Relaxed structures: Fd-3m ZnGa2O4(110) on Pmmn CrSBr(001)

1 cell of ZnGa2O4(110) on 3 of CrSBr(001), with [1-10] along [110]; the film is strained by +3.8% and −1.2% in the plane and −0.9% along its normal. The learned potential PET-MAD placed the film on the substrate, for up to three pairs of terminations. DFT then relaxed up to 6 Å on each side of the interface, with the rest of the substrate held and the rest of the film rigid, and the same atoms of each slab alone.

The interface (18 Br, 18 Cr, 28 Ga, 56 O, 18 S and 14 Zn atoms), relaxed in r2SCAN+rVV10:
152
Lattice="3.5253 4.7459 0 -7.0506 4.7459 0 0 0 57.6" pbc="T T F"
Br -3.525 2.373 6.888
Br 0 2.373 6.888
Br -3.525 7.119 6.888
Cr -1.763 2.373 8.665
Cr 1.763 2.373 8.665
Cr -1.763 7.119 8.665
S -5.288 4.746 9.07
S -1.763 4.746 9.07
S 1.763 4.746 9.07
S -3.525 2.373 10.278
S 0 2.373 10.278
S -3.525 7.119 10.278
Cr 0 0 10.682
Cr -3.525 4.746 10.682
Cr 0 4.746 10.682
Br -5.288 4.746 12.46
Br -1.763 4.746 12.46
Br 1.763 4.746 12.46
Br -3.525 2.373 14.862
Br 0 2.373 14.862
Br -3.525 7.119 14.862
Cr -1.763 2.373 16.639
Cr 1.763 2.373 16.639
Cr -1.763 7.119 16.639
S -5.288 4.746 17.043
S -1.763 4.746 17.043
S 1.763 4.746 17.043
S -3.525 2.373 18.252
S 0 2.373 18.252
S -3.525 7.119 18.252
Cr 0 0 18.656
Cr -3.525 4.746 18.656
Cr 0 4.746 18.656
Br -5.288 4.746 20.433
Br -1.763 4.746 20.433
Br 1.763 4.746 20.433
Br -3.525 2.373 22.835
Br 0 2.373 22.835
Br -3.525 7.119 22.835
Cr -1.762 2.377 24.617
Cr 1.763 2.374 24.617
Cr -1.762 7.12 24.616
S -5.288 4.749 25.027
S -1.761 4.748 25.03
S 1.767 4.748 25.022
S -3.529 2.377 26.233
S 0.001 2.377 26.229
S -3.52 7.12 26.232
Cr 3.519 4.745 26.644
Cr -3.53 4.751 26.633
Cr 0.019 4.754 26.638
Br -1.776 4.699 28.441
Br 1.765 4.748 28.391
Br -5.271 4.787 28.437
O 0.03 6.581 30.375
O -3.464 7.722 30.371
Ga -1.803 6.749 30.492
Zn 0.779 5.12 31.526
O -0.828 0.812 31.649
O 0.835 3.162 31.628
Zn -2.99 3.54 31.6
O -2.749 5.545 31.617
Ga -4.612 6.926 31.701
Ga -2.998 9.083 31.828
O -1.393 8.049 31.872
O -5.519 5.676 32.834
Ga -0.2 2.113 32.887
O -3.643 7.791 33.11
O -1.878 3.095 33.154
O -0.3 5.608 33.215
Ga -1.968 6.685 33.185
O -1.092 0.957 34.528
Ga -2.814 1.94 34.534
O 0.47 3.102 34.514
Ga -1.076 4.326 34.533
Zn -4.598 4.963 34.504
Zn 2.329 3.771 34.614
O -2.675 5.533 34.56
O -1.06 7.747 34.583
O -1.876 3.079 35.86
O -0.294 5.583 35.859
Ga -0.204 1.957 35.984
Ga -1.967 6.702 35.984
O -5.582 5.581 36.106
O -3.638 7.825 36.106
O -0.905 0.812 37.44
O 0.695 2.983 37.442
Zn -2.88 3.713 37.44
Ga -6.374 4.33 37.441
Zn 0.708 4.948 37.44
O -2.866 5.677 37.441
Ga -4.611 6.703 37.44
O -1.266 7.847 37.441
O -5.582 5.583 38.774
O -3.638 7.825 38.775
Ga -0.205 1.956 38.898
Ga -1.967 6.703 38.899
O -1.876 3.079 39.02
O -0.294 5.581 39.021
O -1.104 0.931 40.356
Ga -2.849 1.957 40.355
O 0.496 3.101 40.356
Zn 2.408 3.713 40.355
Ga -1.086 4.33 40.355
Zn -4.58 4.948 40.355
O -2.668 5.558 40.355
O -1.067 7.729 40.357
O -1.876 3.079 41.69
O -0.294 5.583 41.689
Ga -0.204 1.957 41.814
Ga -1.967 6.702 41.813
O -5.582 5.581 41.936
O -3.638 7.825 41.935
O -0.905 0.812 43.27
O 0.695 2.983 43.271
Zn -2.88 3.713 43.27
Ga -6.374 4.33 43.27
Zn 0.708 4.948 43.27
O -2.866 5.677 43.271
Ga -4.611 6.703 43.27
O -1.266 7.847 43.27
O -5.582 5.583 44.603
O -3.638 7.825 44.604
Ga -0.205 1.956 44.728
Ga -1.967 6.703 44.729
O -1.876 3.079 44.85
O -0.294 5.581 44.851
Zn 2.329 3.763 46.117
O -1.094 0.952 46.181
Ga -2.813 1.913 46.176
O 0.476 3.081 46.2
Ga -1.051 4.322 46.175
Zn -4.611 4.976 46.187
O -2.676 5.535 46.154
O -1.041 7.756 46.152
O -1.862 3.084 47.525
O -0.32 5.604 47.516
Ga -1.954 6.707 47.537
O -3.605 7.813 47.603
Ga -0.226 2.033 47.839
O -5.551 5.579 47.885
Zn -3.089 3.801 48.736
O -2.959 5.661 49.002
Ga -4.603 6.885 48.969
O -1.329 7.953 48.989
Ga -3.028 9.055 48.969
O -0.92 0.749 49.057
O 0.839 3.057 49.064
Zn 0.678 4.997 49.361
Ga -1.917 6.649 50.307
O -3.478 7.74 50.363
O -0.456 5.774 50.704

The strained slab of Fd-3m ZnGa2O4(110) alone (28 Ga, 56 O and 14 Zn atoms), relaxed in r2SCAN+rVV10:
98
Lattice="3.5253 4.7459 0 -7.0506 4.7459 0 0 0 34.56" pbc="T T F"
O -0.465 5.768 6.931
Ga -1.922 6.646 7.329
O -3.483 7.738 7.266
Zn 0.666 5.004 8.282
O -0.926 0.75 8.585
O 0.833 3.064 8.586
O -2.955 5.663 8.639
O -1.33 7.944 8.645
Ga -4.608 6.888 8.663
Ga -3.035 9.055 8.661
Zn -3.1 3.807 8.909
O -5.554 5.576 9.746
Ga -0.228 2.03 9.801
O -3.609 7.815 10.029
O -1.866 3.086 10.113
O -0.318 5.603 10.12
Ga -1.956 6.71 10.099
O 0.476 3.082 11.438
Zn -4.612 4.978 11.447
O -1.096 0.952 11.456
Ga -2.812 1.915 11.461
Zn 2.332 3.763 11.514
Ga -1.052 4.323 11.461
O -2.674 5.538 11.482
O -1.044 7.756 11.484
O -1.876 3.079 12.785
O -0.294 5.583 12.784
Ga -0.205 1.958 12.909
Ga -1.968 6.703 12.908
O -5.582 5.581 13.031
O -3.639 7.826 13.03
O -0.906 0.813 14.365
O 0.695 2.983 14.367
Zn -2.881 3.713 14.365
Ga -6.375 4.33 14.365
Zn 0.708 4.948 14.365
O -2.867 5.678 14.366
Ga -4.612 6.704 14.365
O -1.267 7.847 14.365
O -5.582 5.583 15.698
O -3.639 7.825 15.699
Ga -0.205 1.957 15.823
Ga -1.967 6.704 15.824
O -1.876 3.079 15.945
O -0.294 5.581 15.946
O -1.104 0.932 17.28
Ga -2.849 1.958 17.28
O 0.496 3.101 17.28
Zn 2.407 3.713 17.279
Ga -1.087 4.33 17.28
Zn -4.58 4.948 17.28
O -2.669 5.559 17.279
O -1.068 7.729 17.281
O -1.876 3.079 18.614
O -0.294 5.583 18.613
Ga -0.205 1.958 18.739
Ga -1.968 6.703 18.738
O -5.582 5.581 18.861
O -3.639 7.826 18.86
O -0.906 0.813 20.194
O 0.695 2.983 20.196
Zn -2.881 3.713 20.194
Ga -6.375 4.33 20.195
Zn 0.708 4.948 20.194
O -2.867 5.678 20.195
Ga -4.612 6.704 20.194
O -1.267 7.847 20.195
O -5.582 5.583 21.528
O -3.639 7.825 21.529
Ga -0.205 1.957 21.652
Ga -1.967 6.704 21.653
O -1.876 3.079 21.775
O -0.294 5.581 21.775
Zn 2.328 3.764 23.041
O -1.095 0.952 23.105
Ga -2.813 1.913 23.1
O 0.476 3.081 23.125
Ga -1.051 4.323 23.099
Zn -4.612 4.976 23.111
O -2.676 5.536 23.079
O -1.042 7.756 23.076
O -1.862 3.084 24.449
O -0.321 5.605 24.441
Ga -1.955 6.708 24.462
O -3.606 7.813 24.528
Ga -0.227 2.033 24.763
O -5.552 5.58 24.809
Zn -3.09 3.801 25.66
O -2.959 5.661 25.927
Ga -4.603 6.885 25.894
O -1.329 7.953 25.914
Ga -3.029 9.056 25.894
O -0.92 0.749 25.982
O 0.838 3.058 25.988
Zn 0.677 4.997 26.286
Ga -1.918 6.649 27.232
O -3.478 7.741 27.288
O -0.456 5.774 27.628
